Relaxed surfaces of NbV2O7 (Pa-3)

Miller indices refer to the conventional cell with roughly a = 8.9 Å. A slab's termination, or an adsorbate's site, needn't be the most stable one. Unless it was free, the lattice is the bulk crystal's, which may come from another functional.

A (100) slab (8 Nb, 56 O and 16 V atoms, net moment 7.9 μB), relaxed in r2SCAN with the first 44 atoms held:
80
Lattice="8.7452 0 0 0 8.7452 0 0 0 33.1973" pbc="T T F"
O 3.566 3.821 11.763
O 0.807 8.193 11.763
O 7.939 3.821 12.689
O 5.179 8.193 12.689
V 3.358 3.358 13.398
V 1.014 7.731 13.398
O 3.821 1.723 13.606
O 0.552 6.096 13.606
O 1.723 3.566 13.861
O 2.65 7.939 13.861
O 0 0 14.412
Nb 4.373 0 14.412
Nb 0 4.373 14.412
O 4.373 4.373 14.412
O 6.096 0.807 14.964
O 7.022 5.179 14.964
O 8.193 2.65 15.219
O 4.924 7.022 15.219
V 7.731 1.014 15.427
V 5.387 5.387 15.427
O 3.566 0.552 16.135
O 0.807 4.924 16.135
O 7.939 0.552 17.062
O 5.179 4.924 17.062
V 3.358 1.014 17.77
V 1.014 5.387 17.77
O 3.821 2.65 17.978
O 0.552 7.022 17.978
O 1.723 0.807 18.233
O 2.65 5.179 18.233
Nb 0 0 18.785
O 4.373 0 18.785
O 0 4.373 18.785
Nb 4.373 4.373 18.785
O 6.096 3.566 19.337
O 7.022 7.939 19.337
O 8.193 1.723 19.592
O 4.924 6.096 19.592
V 7.731 3.358 19.799
V 5.387 7.731 19.799
O 3.566 3.821 20.508
O 0.807 8.193 20.508
O 7.939 3.821 21.435
O 5.179 8.193 21.435
O 3.574 0.736 7.583
O 0.799 5.109 7.583
V 3.397 1.332 9.027
O 3.912 3.063 9.024
V 0.975 5.704 9.027
O 0.461 7.435 9.024
O 1.731 1.089 9.565
O 2.642 5.462 9.565
Nb 0.143 0.159 10.184
O 4.406 0.399 10.17
Nb 4.23 4.531 10.184
O 8.712 4.771 10.17
O 8.153 1.978 10.526
O 6.08 3.901 10.521
O 4.965 6.35 10.526
O 7.038 8.274 10.521
V 7.716 3.593 10.994
V 5.402 7.965 10.994
V 3.343 3.593 22.203
V 1.029 7.965 22.203
O 3.78 1.978 22.671
O 1.707 3.901 22.676
O 0.592 6.35 22.671
O 2.665 8.274 22.676
Nb 4.516 0.159 23.013
O 0.034 0.399 23.027
Nb 8.602 4.531 23.013
O 4.339 4.771 23.027
O 6.103 1.089 23.632
O 7.014 5.462 23.632
V 7.77 1.332 24.17
O 8.284 3.063 24.173
V 5.348 5.704 24.17
O 4.834 7.435 24.173
O 7.947 0.736 25.614
O 5.171 5.109 25.614

A (110) slab (8 Nb, 56 O and 16 V atoms, net moment 8 μB), relaxed in r2SCAN with the first 34 atoms held:
80
Lattice="8.7452 0 0 0 12.3676 0 0 0 28.9437" pbc="T T F"
O 2.65 2.912 11.965
O 5.179 10.884 12.098
O 4.924 1.303 12.278
O 6.096 8.315 12.746
O 0 3.092 12.926
Nb 4.373 3.092 12.926
V 7.731 7.841 12.926
O 0 9.276 12.926
Nb 4.373 9.276 12.926
V 1.014 10.71 12.926
O 2.65 10.236 13.106
O 3.821 4.881 13.574
O 3.566 7.667 13.754
O 6.096 3.272 13.886
O 0.552 11.72 14.229
V 7.731 3.092 14.361
O 7.939 7.012 14.409
O 3.566 2.264 14.534
V 3.358 6.184 14.583
O 4.924 9.924 14.714
O 1.723 6.004 15.057
O 7.939 1.608 15.19
O 8.193 4.395 15.37
O 7.022 11.407 15.838
Nb 0 0 16.018
O 4.373 0 16.018
V 3.358 1.435 16.018
Nb 0 6.184 16.018
O 4.373 6.184 16.018
V 5.387 10.933 16.018
O 1.723 0.961 16.198
O 0.552 7.972 16.666
O 0.807 10.759 16.846
O 7.022 6.364 16.978
O 3.114 1.033 7.583
O 3.701 8.502 8.522
O 5.077 3.82 8.708
O 0.712 12.364 8.714
V 2.394 0.8 8.964
O 7.082 5.587 9.403
O 1.471 7.178 9.489
O 1.941 2.27 9.621
V 5.424 4.859 9.836
O 4.217 6.168 9.797
V 3.246 7.643 9.759
Nb 0.055 6.04 10.04
O 6.381 12.232 10.047
Nb 8.261 0.089 10.131
O 3.52 12.348 10.19
O 0.828 4.515 10.553
O 8.386 1.765 10.754
O 3.642 8.559 11.194
V 4.956 12.324 11.161
V 1.052 2.883 11.34
O 5.27 4.037 11.358
O 0.45 11.479 11.397
O 8.333 6.801 11.629
O 3.961 2.475 17.315
O 4.823 10.164 17.546
O 0.897 5.239 17.585
V 5.425 6.392 17.604
O 8.014 0.717 17.75
V 0.584 9.319 17.783
O 4.014 7.51 18.189
O 5.201 4.761 18.391
Nb 3.888 9.187 18.812
O 7.893 9.296 18.754
Nb 4.427 3.236 18.903
O 2.008 9.411 18.896
O 8.589 3.108 19.146
V 1.051 4.417 19.108
V 7.619 1.633 19.185
O 6.314 7.006 19.323
O 5.844 2.098 19.455
O 2.71 3.689 19.541
V 6.766 8.475 19.979
O 0.704 5.455 20.235
O 5.084 9.279 20.229
O 8.073 0.774 20.422
O 7.486 8.243 21.361
